Relaxed structures from a DFT study of B in place of Al paired with Sc in place of Al at the 180° domain wall on (10-10) in wurtzite AlN

They can include metastable forms and reference structures, such as a clean host or a free molecule. Learned potentials proposed many of the starting structures, and made any amorphous part.

The defect with the wall at one place (Al106BN108Sc), relaxed in r2SCAN+rVV10:
216
Lattice="9.9454 0 0 0 9.3111 0 -0.0006 1.5534 24.2525" pbc="T T T"
N 2.719 2.242 0.938
Al 4.639 2.241 0.943
N 7.693 2.24 0.935
Al 9.613 2.242 0.945
N 2.719 5.346 0.937
Al 4.639 5.346 0.943
N 7.693 5.347 0.935
Al 9.613 5.345 0.945
N 2.719 8.449 0.937
Al 4.639 8.449 0.943
N 7.693 8.449 0.936
Al 9.613 8.449 0.945
N 0.251 0.69 1.815
Al 2.139 0.69 1.804
N 5.223 0.69 1.812
Al 7.112 0.689 1.8
N 0.251 3.794 1.815
Al 2.139 3.794 1.803
N 5.223 3.794 1.81
Al 7.112 3.794 1.795
N 0.251 6.897 1.815
Al 2.139 6.897 1.803
N 5.223 6.898 1.812
Al 7.112 6.898 1.8
N 2.731 0.69 3.603
Al 4.626 0.69 3.607
N 7.704 0.689 3.598
Al 9.6 0.69 3.611
N 2.73 3.794 3.603
Al 4.625 3.794 3.606
N 7.706 3.794 3.588
Al 9.601 3.794 3.612
N 2.731 6.898 3.603
Al 4.626 6.898 3.607
N 7.704 6.898 3.598
Al 9.6 6.898 3.611
N 0.247 2.24 4.506
Al 2.146 2.241 4.5
N 5.217 2.243 4.496
Al 7.117 2.247 4.483
N 0.247 5.348 4.506
Al 2.146 5.346 4.5
N 5.217 5.345 4.496
Al 7.118 5.341 4.483
N 0.244 8.449 4.507
Al 2.145 8.449 4.5
N 5.22 8.449 4.498
Al 7.119 8.449 4.495
N 2.733 2.242 6.296
Al 4.631 2.244 6.292
Al 9.604 2.237 6.302
N 7.708 2.253 6.266
N 2.733 5.346 6.296
Al 4.631 5.344 6.292
N 7.708 5.335 6.266
Al 9.604 5.35 6.302
N 2.739 8.45 6.292
Al 4.635 8.45 6.293
N 7.702 8.45 6.293
Al 9.603 8.45 6.304
N 0.257 0.68 7.207
Al 2.148 0.686 7.19
N 5.216 0.693 7.191
Al 7.118 0.712 7.164
N 0.246 3.794 7.196
Al 2.144 3.794 7.191
N 5.225 3.794 7.188
Al 7.125 3.794 7.181
N 0.257 6.908 7.207
Al 2.148 6.902 7.19
N 5.216 6.895 7.191
Al 7.118 6.876 7.164
N 7.759 0.814 8.91
N 7.759 6.774 8.91
N 2.704 0.678 8.993
Al 4.616 0.683 8.986
Al 9.633 0.708 9.014
N 2.744 3.794 8.983
Al 4.638 3.794 8.981
N 7.708 3.794 8.981
Al 9.607 3.794 8.991
N 2.704 6.91 8.993
Al 4.616 6.905 8.986
Al 9.633 6.88 9.014
Al 2.155 2.247 9.877
N 5.215 2.239 9.878
N 0.271 2.256 9.887
Al 7.113 2.266 9.869
N 0.271 5.332 9.887
Al 2.155 5.342 9.877
N 5.215 5.349 9.878
Al 7.113 5.322 9.869
Al 2.087 8.45 9.916
N 5.178 8.45 9.882
Sc 7.267 8.45 9.938
N 0.129 8.45 10.056
N 2.743 2.226 11.68
Al 4.644 2.228 11.682
N 7.729 2.237 11.67
Al 9.614 2.2 11.665
N 2.743 5.363 11.68
Al 4.644 5.361 11.682
N 7.729 5.352 11.67
Al 9.614 5.389 11.665
N 2.767 8.45 11.669
Al 4.636 8.45 11.679
B 9.569 8.45 11.78
N 7.995 8.45 11.887
N 0.24 3.794 12.528
Al 2.166 3.794 12.532
N 5.217 3.794 12.532
Al 7.143 3.795 12.537
Al 2.127 6.932 12.51
N 5.278 6.914 12.527
N 0.195 7.067 12.458
N 0.195 9.833 12.458
Al 2.127 9.968 12.51
N 5.278 9.986 12.528
Al 7.215 6.898 12.593
Al 7.214 10.002 12.593
Al 0.335 3.795 14.406
N 2.252 3.795 14.408
Al 5.301 3.795 14.412
N 7.222 3.795 14.417
Al 0.301 6.931 14.378
N 2.221 6.898 14.386
Al 5.316 6.901 14.412
Al 0.301 9.969 14.379
N 2.221 10.003 14.386
Al 5.316 10 14.412
N 7.226 6.89 14.459
N 7.226 10.011 14.459
Al 2.823 2.236 15.259
N 4.713 2.238 15.273
N 9.694 2.232 15.256
Al 7.807 2.252 15.291
Al 7.807 5.337 15.291
Al 2.823 5.353 15.259
N 4.713 5.351 15.273
N 9.694 5.357 15.256
Al 2.816 8.45 15.254
N 4.709 8.45 15.273
Al 7.803 8.45 15.299
N 9.683 8.45 15.293
Al 0.345 2.237 17.061
N 2.238 2.24 17.061
Al 5.313 2.243 17.072
N 7.21 2.247 17.082
N 2.238 5.349 17.061
Al 5.313 5.347 17.072
N 7.21 5.342 17.082
Al 0.345 5.352 17.061
Al 0.345 8.45 17.077
N 2.24 8.45 17.06
Al 5.309 8.45 17.074
N 7.204 8.45 17.087
Al 2.824 3.795 17.954
N 4.722 3.795 17.961
Al 7.8 3.795 17.973
N 9.7 3.795 17.951
Al 2.825 6.899 17.959
N 4.723 6.898 17.964
Al 7.797 6.897 17.971
N 9.697 6.897 17.963
Al 2.825 10.002 17.959
N 4.723 10.003 17.964
Al 7.797 10.003 17.971
N 9.697 10.003 17.963
Al 0.341 3.795 19.752
N 2.239 3.795 19.751
Al 5.312 3.795 19.758
N 7.212 3.795 19.763
Al 0.34 6.898 19.758
N 2.239 6.899 19.754
Al 5.312 6.898 19.76
N 7.211 6.898 19.763
Al 0.34 10.003 19.758
N 2.239 10.002 19.754
Al 5.312 10.002 19.76
N 7.211 10.003 19.762
Al 2.83 2.244 20.645
Al 2.83 5.346 20.645
Al 2.83 8.45 20.646
N 4.726 2.244 20.652
Al 7.803 2.243 20.651
N 9.699 2.245 20.651
N 4.726 5.346 20.653
Al 7.803 5.346 20.651
N 9.699 5.345 20.651
N 4.726 8.45 20.653
Al 7.803 8.45 20.65
N 9.699 8.45 20.652
N 2.234 2.243 22.44
N 7.206 2.243 22.444
N 2.234 5.347 22.44
N 7.206 5.347 22.444
N 2.234 8.451 22.441
N 7.206 8.451 22.444
Al 0.346 2.244 22.452
Al 5.317 2.243 22.453
Al 0.346 5.346 22.452
Al 5.317 5.347 22.453
Al 0.346 8.451 22.453
Al 5.318 8.451 22.453
Al 2.816 3.795 23.311
N 4.736 3.795 23.316
Al 7.791 3.795 23.312
N 9.711 3.795 23.317
Al 2.816 6.899 23.311
N 4.736 6.899 23.316
Al 7.791 6.899 23.311
N 9.711 6.898 23.317
Al 2.816 10.003 23.311
N 4.736 10.003 23.316
Al 7.79 10.002 23.312
N 9.711 10.003 23.317

The defect with the wall at one place (Al106BN108Sc), relaxed in r2SCAN+rVV10:
216
Lattice="9.9454 0 0 0 9.3111 0 -0.0006 1.5534 24.2525" pbc="T T T"
N 2.719 2.242 0.938
Al 4.638 2.241 0.944
N 7.692 2.24 0.935
Al 9.612 2.242 0.945
N 2.718 5.346 0.938
Al 4.638 5.346 0.944
N 7.692 5.347 0.934
Al 9.613 5.345 0.944
N 2.718 8.449 0.938
Al 4.638 8.449 0.944
N 7.693 8.449 0.935
Al 9.613 8.449 0.944
N 0.25 0.69 1.815
Al 2.138 0.69 1.804
N 5.222 0.69 1.813
Al 7.111 0.689 1.8
N 0.25 3.794 1.815
Al 2.138 3.794 1.804
N 5.222 3.794 1.811
Al 7.111 3.794 1.794
N 0.25 6.897 1.815
Al 2.138 6.897 1.803
N 5.222 6.897 1.812
Al 7.111 6.898 1.799
N 2.728 0.69 3.603
Al 4.624 0.69 3.608
N 7.702 0.689 3.597
Al 9.597 0.69 3.611
N 2.727 3.794 3.604
Al 4.622 3.794 3.606
N 7.703 3.794 3.587
Al 9.598 3.794 3.612
N 2.728 6.898 3.603
Al 4.624 6.898 3.607
N 7.702 6.898 3.597
Al 9.597 6.898 3.611
N 0.244 2.24 4.506
Al 2.143 2.241 4.5
N 5.214 2.242 4.497
Al 7.114 2.247 4.482
N 0.244 5.348 4.506
Al 2.143 5.346 4.5
N 5.214 5.345 4.497
Al 7.115 5.341 4.482
N 0.241 8.449 4.507
Al 2.142 8.449 4.5
N 5.217 8.449 4.499
Al 7.116 8.449 4.494
N 2.729 2.242 6.296
Al 4.627 2.244 6.292
Al 9.6 2.237 6.302
N 7.704 2.253 6.264
N 2.729 5.346 6.296
Al 4.627 5.344 6.292
N 7.704 5.335 6.264
Al 9.6 5.351 6.302
N 2.735 8.45 6.292
Al 4.63 8.45 6.293
N 7.698 8.45 6.292
Al 9.598 8.45 6.304
N 0.252 0.679 7.208
Al 2.143 0.686 7.191
N 5.21 0.692 7.192
Al 7.113 0.713 7.163
N 0.241 3.794 7.195
Al 2.14 3.794 7.192
N 5.22 3.794 7.188
Al 7.12 3.794 7.179
N 0.252 6.909 7.208
Al 2.144 6.902 7.191
N 5.21 6.896 7.192
Al 7.114 6.875 7.163
N 7.755 0.817 8.906
N 7.755 6.771 8.906
N 2.696 0.678 8.994
Al 4.608 0.683 8.986
Al 9.626 0.709 9.014
N 2.738 3.794 8.983
Al 4.63 3.794 8.98
N 7.702 3.794 8.977
Al 9.599 3.794 8.988
N 2.696 6.91 8.994
Al 4.608 6.905 8.986
Al 9.626 6.879 9.014
Al 2.15 2.247 9.883
N 5.209 2.239 9.879
N 0.264 2.257 9.886
Al 7.109 2.267 9.87
N 0.264 5.331 9.886
Al 2.15 5.342 9.883
N 5.209 5.349 9.879
Al 7.109 5.321 9.87
Al 2.083 8.45 9.924
N 5.171 8.45 9.885
Sc 7.263 8.45 9.93
N 0.12 8.45 10.068
N 2.728 2.227 11.682
Al 4.64 2.23 11.677
N 7.712 2.237 11.668
Al 9.608 2.2 11.659
N 2.728 5.362 11.682
Al 4.64 5.359 11.678
N 7.712 5.351 11.668
Al 9.608 5.388 11.659
N 2.751 8.45 11.673
Al 4.627 8.45 11.674
B 9.566 8.45 11.767
N 7.976 8.45 11.87
Al 2.11 6.933 12.542
N 0.196 7.062 12.482
N 0.196 9.837 12.481
Al 2.11 9.967 12.542
N 0.244 3.794 12.55
Al 2.144 3.794 12.557
N 5.223 3.794 12.561
Al 7.122 3.794 12.559
N 5.27 6.914 12.56
Al 7.179 6.898 12.605
N 5.27 9.986 12.56
Al 7.179 10.002 12.605
N 2.747 3.794 14.347
Al 9.604 3.794 14.347
N 2.741 6.903 14.331
Al 9.603 6.933 14.334
N 2.741 9.997 14.331
Al 9.603 9.967 14.334
Al 4.632 3.795 14.361
N 7.715 3.795 14.356
Al 4.637 6.902 14.353
N 7.723 6.889 14.398
Al 4.637 9.998 14.353
N 7.723 10.011 14.398
N 0.248 2.227 15.184
Al 2.166 2.238 15.204
N 5.209 2.241 15.224
Al 7.131 2.249 15.235
N 5.209 5.348 15.224
Al 7.131 5.34 15.235
N 0.248 5.362 15.184
Al 2.166 5.351 15.204
N 0.249 8.45 15.228
Al 2.165 8.45 15.216
N 5.208 8.45 15.229
Al 7.13 8.45 15.239
Al 0.332 2.237 17.078
N 2.251 2.241 17.084
Al 5.301 2.243 17.105
N 7.221 2.246 17.108
N 2.251 5.349 17.084
Al 5.301 5.346 17.105
N 7.221 5.343 17.108
Al 0.332 5.352 17.078
Al 0.337 8.45 17.101
N 2.258 8.45 17.095
Al 5.3 8.45 17.109
N 7.219 8.45 17.111
N 9.698 3.795 17.948
Al 2.829 3.795 17.95
N 4.717 3.795 17.97
Al 7.808 3.795 17.965
Al 2.833 6.897 17.957
N 4.72 6.897 17.973
Al 7.806 6.897 17.963
N 9.695 6.896 17.963
Al 2.833 10.004 17.957
N 4.72 10.004 17.973
Al 7.806 10.003 17.963
N 9.695 10.004 17.963
Al 0.345 3.795 19.754
N 2.241 3.795 19.751
Al 5.318 3.795 19.765
N 7.216 3.795 19.761
Al 0.345 6.897 19.761
N 2.241 6.898 19.756
Al 5.319 6.898 19.768
N 7.215 6.898 19.762
Al 0.345 10.004 19.761
N 2.242 10.003 19.756
Al 5.319 10.003 19.768
N 7.215 10.003 19.762
Al 2.831 2.244 20.645
Al 7.805 2.243 20.649
N 9.702 2.245 20.649
Al 2.831 5.346 20.645
Al 7.805 5.346 20.649
N 9.702 5.345 20.649
Al 2.831 8.45 20.645
Al 7.805 8.45 20.648
N 4.728 2.244 20.655
N 4.728 5.346 20.655
N 4.728 8.45 20.655
N 9.702 8.45 20.651
N 2.235 2.244 22.441
N 7.208 2.243 22.443
N 2.235 5.346 22.441
N 7.208 5.347 22.444
N 2.235 8.451 22.442
N 7.208 8.451 22.443
Al 0.347 2.244 22.451
Al 5.319 2.243 22.455
Al 0.347 5.346 22.452
Al 5.319 5.346 22.455
Al 0.347 8.45 22.452
Al 5.319 8.451 22.455
Al 2.817 3.795 23.311
N 4.737 3.795 23.318
Al 7.792 3.795 23.311
N 9.712 3.795 23.317
Al 2.817 6.898 23.311
N 4.737 6.899 23.318
Al 7.792 6.899 23.31
N 9.712 6.898 23.316
Al 2.817 10.003 23.311
N 4.737 10.002 23.318
Al 7.791 10.002 23.311
N 9.712 10.003 23.316
